Relaxed structures from a DFT study of these cases:
- rutile TiO2 with 1 Pb for Ti and 2 Ta for Ti in 8 formula units; lowest arrangement found, stress-free
- anatase TiO2 with 1 Pb for Ti and 2 Ta for Ti in 8 formula units; lowest arrangement found, stress-free
- α-PbO2-type TiO2 with 1 Pb for Ti and 2 Ta for Ti in 8 formula units; lowest arrangement found, stress-free

They can include metastable forms, forms that only their symmetry keeps from distorting, and reference structures, such as a clean host or a free molecule. Many lattices were held, and may come from another functional. Learned potentials proposed many of the starting structures, and made any amorphous part.

A crystal, started in the rutile structure (PbTa2Ti5O16), loosely relaxed in PBEsol with the lattice free:
{"group": "Cm", "cell": {"a": 14.197, "b": 6.563, "c": 7.22, "beta": 120.34}, "sites": [["O", "2a", 0.2345, 0, 0.5638], ["O", "2a", 0.2407, 0.5, 0.0268], ["O", "2a", 0.2474, 0.5, 0.4361], ["O", "2a", 0.2505, 0, 0.9342], ["O", "2a", 0.4924, 0, 0.7958], ["O", "2a", 0.4952, 0.5, 0.3473], ["O", "2a", 0.4975, 0.5, 0.6881], ["O", "2a", 0.4984, 0, 0.1444], ["O", "4b", 0.1109, 0.3078, 0.6124], ["O", "4b", 0.1577, 0.2077, 0.1382], ["O", "4b", 0.3431, 0.2879, 0.8298], ["O", "4b", 0.3787, 0.1936, 0.379], ["Pb", "2a", 0.0025, 0, 0.0299], ["Ta", "2a", 0.1315, 0.5, 0.1449], ["Ta", "2a", 0.2373, 0.5, 0.7644], ["Ti", "2a", 0.1204, 0, 0.6109], ["Ti", "2a", 0.2593, 0, 0.1913], ["Ti", "2a", 0.3629, 0, 0.839], ["Ti", "2a", 0.3881, 0.5, 0.4262], ["Ti", "2a", 0.4893, 0, 0.5404]]}

A crystal, started in the rutile structure (PbTa2Ti5O16), loosely relaxed in PBEsol with the lattice free:
{"group": "Cm", "cell": {"a": 14.165, "b": 6.511, "c": 7.546, "beta": 120.48}, "sites": [["O", "2a", 0.0106, 0.5, 0.8131], ["O", "2a", 0.2385, 0, 0.9022], ["O", "2a", 0.2402, 0.5, 0.4237], ["O", "2a", 0.2472, 0, 0.5464], ["O", "2a", 0.2656, 0.5, 0.1008], ["O", "2a", 0.4908, 0, 0.1239], ["O", "2a", 0.4975, 0.5, 0.6755], ["O", "2a", 0.4986, 0.5, 0.3442], ["O", "4b", 0.1142, 0.3086, 0.6068], ["O", "4b", 0.156, 0.2059, 0.1576], ["O", "4b", 0.3375, 0.2947, 0.806], ["O", "4b", 0.3825, 0.1914, 0.4034], ["Pb", "2a", 0.4942, 0.5, 0.0185], ["Ta", "2a", 0.1328, 0.5, 0.1114], ["Ta", "2a", 0.3571, 0, 0.8623], ["Ti", "2a", 0.0015, 0.5, 0.5601], ["Ti", "2a", 0.1079, 0, 0.6314], ["Ti", "2a", 0.234, 0.5, 0.6551], ["Ti", "2a", 0.2593, 0, 0.3221], ["Ti", "2a", 0.3803, 0.5, 0.374]]}

A crystal, started in the rutile structure (PbTa2Ti5O16), loosely relaxed in PBEsol with the lattice free:
{"group": "Cm", "cell": {"a": 14.093, "b": 6.494, "c": 7.501, "beta": 120.01}, "sites": [["O", "2a", 0.1159, 0.5, 0.7795], ["O", "2a", 0.1232, 0.5, 0.4276], ["O", "2a", 0.125, 0, 0.3094], ["O", "2a", 0.1367, 0, 0.9687], ["O", "2a", 0.37, 0.5, 0.0087], ["O", "2a", 0.3773, 0, 0.5498], ["O", "2a", 0.379, 0, 0.2134], ["O", "2a", 0.3847, 0.5, 0.693], ["O", "4b", 0.0352, 0.2877, 0.0446], ["O", "4b", 0.2164, 0.2054, 0.6891], ["O", "4b", 0.2607, 0.3091, 0.2805], ["O", "4b", 0.4925, 0.3089, 0.4865], ["Pb", "2a", 0.3773, 0, 0.883], ["Ta", "2a", 0.2395, 0.5, 0.747], ["Ta", "2a", 0.2531, 0, 0.2414], ["Ti", "2a", 0.0056, 0, 0.994], ["Ti", "2a", 0.1139, 0, 0.5384], ["Ti", "2a", 0.1319, 0.5, 0.1968], ["Ti", "2a", 0.3819, 0.5, 0.4469], ["Ti", "2a", 0.4915, 0, 0.5079]]}

A crystal, started in the rutile structure (PbTa2Ti5O16), loosely relaxed in PBEsol with the lattice free:
{"group": "Cm", "cell": {"a": 14.363, "b": 6.537, "c": 7.469, "beta": 120.98}, "sites": [["O", "2a", 0.0005, 0, 0.6945], ["O", "2a", 0.004, 0.5, 0.817], ["O", "2a", 0.0086, 0, 0.3336], ["O", "2a", 0.2234, 0.5, 0.4342], ["O", "2a", 0.2479, 0, 0.568], ["O", "2a", 0.2503, 0, 0.9049], ["O", "2a", 0.2561, 0.5, 0.1282], ["O", "2a", 0.4846, 0, 0.1462], ["O", "4b", 0.093, 0.2056, 0.0931], ["O", "4b", 0.1322, 0.3063, 0.644], ["O", "4b", 0.3647, 0.3086, 0.8482], ["O", "4b", 0.4118, 0.2099, 0.4328], ["Pb", "2a", 0.2608, 0, 0.2406], ["Ta", "2a", 0.1189, 0.5, 0.1324], ["Ta", "2a", 0.4868, 0.5, 0.9252], ["Ti", "2a", 0.0085, 0.5, 0.5797], ["Ti", "2a", 0.1391, 0, 0.6112], ["Ti", "2a", 0.2373, 0.5, 0.6873], ["Ti", "2a", 0.3682, 0, 0.8794], ["Ti", "2a", 0.3966, 0.5, 0.372]]}

A crystal, started in the rutile structure (PbTa2Ti5O16), relaxed in PBEsol with the lattice free:
{"group": "Cm", "cell": {"a": 14.264, "b": 6.476, "c": 7.588, "beta": 120.38}, "sites": [["O", "2a", 0.0022, 0, 0.3362], ["O", "2a", 0.0048, 0, 0.6756], ["O", "2a", 0.0294, 0.5, 0.8246], ["O", "2a", 0.2381, 0, 0.9007], ["O", "2a", 0.2462, 0, 0.5586], ["O", "2a", 0.2512, 0.5, 0.4374], ["O", "2a", 0.2645, 0.5, 0.1017], ["O", "2a", 0.491, 0, 0.1186], ["O", "4b", 0.1176, 0.3082, 0.6039], ["O", "4b", 0.1606, 0.2073, 0.1776], ["O", "4b", 0.3404, 0.2918, 0.8153], ["O", "4b", 0.3857, 0.1909, 0.4135], ["Pb", "2a", 0.4967, 0.5, 0.0025], ["Ta", "2a", 0.1285, 0.5, 0.1224], ["Ta", "2a", 0.3822, 0.5, 0.3737], ["Ti", "2a", 0.0112, 0.5, 0.5713], ["Ti", "2a", 0.1182, 0, 0.6322], ["Ti", "2a", 0.2429, 0.5, 0.6692], ["Ti", "2a", 0.2604, 0, 0.3394], ["Ti", "2a", 0.3535, 0, 0.8711]]}

A crystal, started in the rutile structure (PbTa2Ti5O16), relaxed in r2SCAN+rVV10 with the lattice free:
{"group": "Cm", "cell": {"a": 14.24, "b": 6.496, "c": 7.311, "beta": 119.89}, "sites": [["O", "2a", 0.0019, 0, 0.3279], ["O", "2a", 0.004, 0, 0.6714], ["O", "2a", 0.0218, 0.5, 0.8194], ["O", "2a", 0.2383, 0, 0.9139], ["O", "2a", 0.2486, 0, 0.5611], ["O", "2a", 0.2544, 0.5, 0.4436], ["O", "2a", 0.26, 0.5, 0.0849], ["O", "2a", 0.4943, 0, 0.1409], ["O", "4b", 0.1183, 0.3076, 0.6054], ["O", "4b", 0.1602, 0.2092, 0.1749], ["O", "4b", 0.3422, 0.2905, 0.8286], ["O", "4b", 0.385, 0.1916, 0.4021], ["Pb", "2a", 0.4989, 0.5, 0.995], ["Ta", "2a", 0.1265, 0.5, 0.1241], ["Ta", "2a", 0.3803, 0.5, 0.3626], ["Ti", "2a", 0.0096, 0.5, 0.5588], ["Ti", "2a", 0.1192, 0, 0.6312], ["Ti", "2a", 0.2451, 0.5, 0.686], ["Ti", "2a", 0.2605, 0, 0.3296], ["Ti", "2a", 0.3548, 0, 0.8839]]}

A crystal, started in the rutile structure (PbTa2Ti5O16), relaxed in LDA with the lattice free:
{"group": "Cm", "cell": {"a": 14.065, "b": 6.463, "c": 7.202, "beta": 119.75}, "sites": [["O", "2a", 0.0032, 0, 0.6704], ["O", "2a", 0.0035, 0, 0.327], ["O", "2a", 0.0186, 0.5, 0.8177], ["O", "2a", 0.2382, 0, 0.9159], ["O", "2a", 0.2495, 0, 0.5634], ["O", "2a", 0.2547, 0.5, 0.444], ["O", "2a", 0.2586, 0.5, 0.0799], ["O", "2a", 0.4943, 0, 0.1469], ["O", "4b", 0.1184, 0.307, 0.6068], ["O", "4b", 0.1603, 0.2087, 0.1748], ["O", "4b", 0.3424, 0.2901, 0.8308], ["O", "4b", 0.385, 0.1914, 0.399], ["Pb", "2a", 0.4991, 0.5, 0.9931], ["Ta", "2a", 0.126, 0.5, 0.1235], ["Ta", "2a", 0.3803, 0.5, 0.3617], ["Ti", "2a", 0.0089, 0.5, 0.5555], ["Ti", "2a", 0.1204, 0, 0.6307], ["Ti", "2a", 0.2448, 0.5, 0.689], ["Ti", "2a", 0.2609, 0, 0.3282], ["Ti", "2a", 0.3563, 0, 0.8866]]}

A crystal, started in the rutile structure (PbTa2Ti5O16), loosely relaxed in PBEsol with the lattice free:
{"group": "Cm", "cell": {"a": 14.186, "b": 6.481, "c": 7.619, "beta": 120.5}, "sites": [["O", "2a", 0.1153, 0.5, 0.418], ["O", "2a", 0.1205, 0, 0.3006], ["O", "2a", 0.122, 0.5, 0.7786], ["O", "2a", 0.145, 0, 0.9823], ["O", "2a", 0.3688, 0.5, 0.9944], ["O", "2a", 0.3743, 0, 0.2161], ["O", "2a", 0.378, 0, 0.5566], ["O", "2a", 0.396, 0.5, 0.6926], ["O", "4b", 0.0351, 0.2948, 0.0366], ["O", "4b", 0.2166, 0.2107, 0.6786], ["O", "4b", 0.2609, 0.3086, 0.2882], ["O", "4b", 0.4935, 0.3099, 0.4807], ["Pb", "2a", 0.3693, 0, 0.8905], ["Ta", "2a", 0.0084, 0, 0.99], ["Ta", "2a", 0.4935, 0, 0.5083], ["Ti", "2a", 0.119, 0, 0.5353], ["Ti", "2a", 0.1355, 0.5, 0.2043], ["Ti", "2a", 0.2396, 0.5, 0.7447], ["Ti", "2a", 0.2549, 0, 0.2478], ["Ti", "2a", 0.3781, 0.5, 0.4391]]}

A crystal, started in the rutile structure (PbTa2Ti5O16), loosely relaxed in PBEsol with the lattice free:
{"group": "Cm", "cell": {"a": 14.06, "b": 6.578, "c": 7.015, "beta": 118.47}, "sites": [["O", "2a", 0.1044, 0, 0.9036], ["O", "2a", 0.1167, 0.5, 0.772], ["O", "2a", 0.1174, 0, 0.2788], ["O", "2a", 0.1201, 0.5, 0.4352], ["O", "2a", 0.3649, 0.5, 0.6693], ["O", "2a", 0.366, 0, 0.1774], ["O", "2a", 0.373, 0.5, 0.0853], ["O", "2a", 0.3773, 0, 0.5608], ["O", "4b", 0.0014, 0.1946, 0.4992], ["O", "4b", 0.2346, 0.194, 0.7396], ["O", "4b", 0.2695, 0.2879, 0.2756], ["O", "4b", 0.4567, 0.2098, 0.9619], ["Pb", "2a", 0.1128, 0.5, 0.0948], ["Ta", "2a", 0.3752, 0.5, 0.3636], ["Ta", "2a", 0.4881, 0.5, 0.9929], ["Ti", "2a", 0, 0.5, 0.5085], ["Ti", "2a", 0.1203, 0, 0.6597], ["Ti", "2a", 0.2329, 0.5, 0.6969], ["Ti", "2a", 0.2599, 0, 0.2975], ["Ti", "2a", 0.3561, 0, 0.9101]]}

A crystal, started in the columbite structure (16 O, 1 Pb, 2 Ta and 5 Ti atoms), loosely relaxed in PBEsol with the lattice free:
24
Lattice="-0.1025 -0.0636 5.0457 4.6573 5.579 -0.1659 -4.7321 5.6389 0.0238" pbc="T T T"
O -1.057 5.003 0.003
O 3.498 4.94 0.3
O -1.398 2.261 0.436
O -1.205 7.838 0.726
Ta 0.117 6.541 1.057
Ti 2.39 3.758 1.204
Ti -0.108 1.063 1.301
Ta -2.29 4.084 1.334
O 1.021 2.349 1.848
O 1.172 5.022 1.987
O 1.24 7.814 1.992
O -3.692 5.04 2.265
O -1.159 5.63 2.267
O -1.346 9.298 2.834
O -1.344 3.327 2.917
O 3.531 6.312 2.877
Ti 0.075 4.488 3.573
Ti 2.341 7.428 3.628
Pb -2.356 7.185 3.657
Ti -0.178 10.27 3.831
O 0.838 6.306 4.348
O 1.191 3.554 4.555
O 1.135 9.141 4.61
O -3.983 6.179 4.9

A crystal, started in the columbite structure (PbTa2Ti5O16), loosely relaxed in PBEsol with the lattice free:
{"group": "C2", "cell": {"a": 9.436, "b": 11.415, "c": 5.02, "beta": 91.19}, "sites": [["O", "4c", 0.1053, 0.9442, 0.3289], ["O", "4c", 0.1158, 0.0569, 0.8222], ["O", "4c", 0.1173, 0.5757, 0.8328], ["O", "4c", 0.1233, 0.6896, 0.3295], ["O", "4c", 0.1315, 0.1913, 0.3032], ["O", "4c", 0.1334, 0.4475, 0.3986], ["O", "4c", 0.1357, 0.8132, 0.8412], ["O", "4c", 0.1628, 0.2858, 0.7805], ["Pb", "2a", 0, 0.3919, 0], ["Ta", "2b", 0, 0.0962, 0.5], ["Ta", "2b", 0, 0.5821, 0.5], ["Ti", "2a", 0, 0.9071, 0], ["Ti", "4c", 0.2344, 0.8394, 0.5022], ["Ti", "4c", 0.2478, 0.6634, 0.0194]]}

A crystal, started in the columbite structure (16 O, 1 Pb, 2 Ta and 5 Ti atoms), loosely relaxed in PBEsol with the lattice free:
24
Lattice="0.0998 0.0751 5.0467 4.6868 5.5971 0.1761 -4.6709 5.5837 -0.0082" pbc="T T T"
O -1.068 5.102 0.497
O 3.581 4.76 0.632
O -1.242 7.689 0.696
Ti -2.487 3.911 1.17
Pb -0.161 1.278 1.319
Ti 0.17 6.534 1.368
Ti 2.43 3.776 1.576
O 1.458 7.699 2.142
O -3.591 4.862 2.191
O 1.083 4.926 2.326
O 1.489 2.338 2.548
O -1.24 3.491 2.639
O -0.89 6.2 3.11
O -1.104 9.078 3.16
O 3.525 6.268 3.58
Ti 2.322 7.572 3.885
Ta -0.064 4.394 3.977
Ta -2.093 7.41 4.02
Ti 0.04 10.307 4.037
O -3.346 6.123 4.553
O 1.137 6.308 4.812
O 1.21 9.077 4.839
O -1.141 2.877 4.896
O 1.403 3.476 4.929

A crystal, started in the columbite structure (16 O, 1 Pb, 2 Ta and 5 Ti atoms), loosely relaxed in PBEsol with the lattice free:
24
Lattice="-0.1071 -0.0935 5.0389 4.7052 5.6936 -0.2036 -4.6863 5.6778 -0.0054" pbc="T T T"
O -0.885 5.126 0.022
O -1.393 7.752 0.175
O 3.656 4.969 0.287
O -1.33 2.041 0.369
Ti -0.143 6.598 0.98
Ta 2.324 3.758 1.069
Pb -2.527 4.102 1.247
Ti -0.133 1.064 1.312
O 0.996 4.88 1.868
O 1.129 7.596 1.861
O 1.239 2.238 2.009
O -3.715 5.607 2.61
O -1.198 6.238 2.633
O -1.256 9.23 2.64
O 3.391 6.282 2.684
O -1.194 3.275 3.074
Ti -2.644 7.061 3.541
Ta 2.153 7.496 3.522
Ti -0.017 4.543 3.588
Ti -0.195 10.416 3.617
O 1.038 9.101 3.992
O 1.223 3.348 4.42
O 1.004 6.271 4.419
O -3.783 6.197 4.897

A crystal, started in the columbite structure (16 O, 1 Pb, 2 Ta and 5 Ti atoms), loosely relaxed in PBEsol with the lattice free:
24
Lattice="0.0089 0.0761 5.0075 4.6111 5.6737 0.0938 -4.9286 5.9362 0.0783" pbc="T T T"
O -1.18 2.159 0.219
O 3.635 5.08 0.481
O -1.34 7.989 0.463
O -1.409 5.241 0.848
Ti -0.083 1.093 1.172
Ta -0.141 6.771 1.273
Ti 2.358 3.962 1.357
Ti -2.762 4.123 1.402
O 1.121 5.163 1.837
O 1.254 2.241 2.195
O 1.017 7.966 2.201
O -3.859 5.302 2.254
O -1.675 3.438 2.774
O 3.541 6.415 2.893
O -1.254 6.743 2.993
O -1.515 9.529 3.073
Ti 2.346 7.572 3.695
Ta -2.529 7.846 3.846
Pb -0.117 4.606 3.903
Ti -0.221 10.659 3.985
O -3.824 6.665 4.696
O 0.987 6.763 4.691
O 1.591 3.398 4.835
O 0.975 9.6 4.815

A crystal, started in the columbite structure (PbTa2Ti5O16), loosely relaxed in PBEsol with the lattice free:
{"group": "C2", "cell": {"a": 9.441, "b": 11.45, "c": 5.027, "beta": 90.95}, "sites": [["O", "4c", 0.1101, 0.0567, 0.8293], ["O", "4c", 0.1104, 0.9413, 0.3253], ["O", "4c", 0.1191, 0.4216, 0.3297], ["O", "4c", 0.1256, 0.3114, 0.8255], ["O", "4c", 0.1303, 0.8074, 0.8117], ["O", "4c", 0.1315, 0.5527, 0.9019], ["O", "4c", 0.1363, 0.1858, 0.3365], ["O", "4c", 0.1635, 0.7122, 0.2938], ["Pb", "2b", 0, 0.603, 0.5], ["Ta", "2a", 0, 0.4142, 0], ["Ta", "2b", 0, 0.0859, 0.5], ["Ti", "2a", 0, 0.8987, 0], ["Ti", "4c", 0.2415, 0.1627, 0.9987], ["Ti", "4c", 0.2459, 0.8377, 0.4882]]}

A crystal, started in the columbite structure (16 O, 1 Pb, 2 Ta and 5 Ti atoms), relaxed in PBEsol with the lattice free:
24
Lattice="-0.1134 -0.0684 5.0298 4.6469 5.5871 -0.1808 -4.7478 5.6699 0.0283" pbc="T T T"
O 3.586 4.94 -0.019
O -1.464 7.871 0.443
O -1.206 4.977 0.475
O -1.166 2.172 0.897
Ti 0.122 0.906 1.228
Ta 2.418 3.998 1.332
Ti -0.254 6.675 1.277
Ta -2.36 3.74 1.381
O 0.973 7.905 1.843
O 1.253 2.138 2.139
O -3.548 5.035 2.191
O 3.542 5.544 2.236
O 0.998 4.946 2.272
O -1.404 8.911 2.934
O -1.329 3.637 3.033
O -1.209 6.314 3.007
Pb 2.359 7.048 3.639
Ti -0.059 10.157 3.611
Ti -2.467 7.392 3.748
Ti -0.073 4.637 3.936
O 1.108 9.131 4.526
O -3.899 6.327 4.566
O 1.15 3.495 4.747
O 0.671 6.121 4.873

A crystal, started in the columbite structure (16 O, 1 Pb, 2 Ta and 5 Ti atoms), loosely relaxed in r2SCAN+rVV10 with the lattice free:
24
Lattice="-0.1137 -0.0648 5.0358 4.6438 5.5908 -0.1773 -4.7339 5.665 0.0329" pbc="T T T"
O 3.581 4.939 -0.023
O -1.209 4.987 0.477
O -1.452 7.872 0.452
O -1.164 2.176 0.895
Ti 0.126 0.905 1.232
Ta 2.415 4.004 1.325
Ti -0.235 6.678 1.29
Ta -2.346 3.738 1.38
O 0.974 7.917 1.862
O 1.242 2.137 2.15
O -3.532 5.032 2.195
O 3.541 5.548 2.235
O 0.998 4.953 2.278
O -1.399 8.913 2.935
O -1.323 3.639 3.038
O -1.195 6.317 3.025
Pb 2.365 7.05 3.649
Ti -0.048 10.15 3.616
Ti -2.459 7.398 3.764
Ti -0.077 4.646 3.939
O 1.109 9.124 4.542
O -3.883 6.32 4.577
O 1.143 3.491 4.752
O 0.694 6.114 4.901

A crystal, started in the columbite structure (16 O, 1 Pb, 2 Ta and 5 Ti atoms), loosely relaxed in LDA with the lattice free:
24
Lattice="-0.1219 -0.0665 4.9926 4.6289 5.529 -0.1865 -4.6876 5.5764 0.0382" pbc="T T T"
O 3.584 4.887 -0.043
O -1.184 4.928 0.473
O -1.42 7.761 0.452
O -1.157 2.141 0.888
Ti 0.138 0.882 1.212
Ta 2.398 3.952 1.298
Ti -0.213 6.568 1.298
Ta -2.328 3.681 1.369
O 0.974 7.834 1.855
O 1.25 2.135 2.104
O -3.494 4.991 2.189
O 3.52 5.474 2.191
O 0.983 4.905 2.26
O -1.377 8.784 2.918
O -1.313 3.567 3.025
O -1.163 6.222 3.017
Pb 2.354 6.949 3.614
Ti -0.035 10.003 3.562
Ti -2.446 7.3 3.743
Ti -0.084 4.593 3.899
O -3.856 6.228 4.532
O 1.131 8.993 4.49
O 1.153 3.43 4.678
O 0.724 6.016 4.885
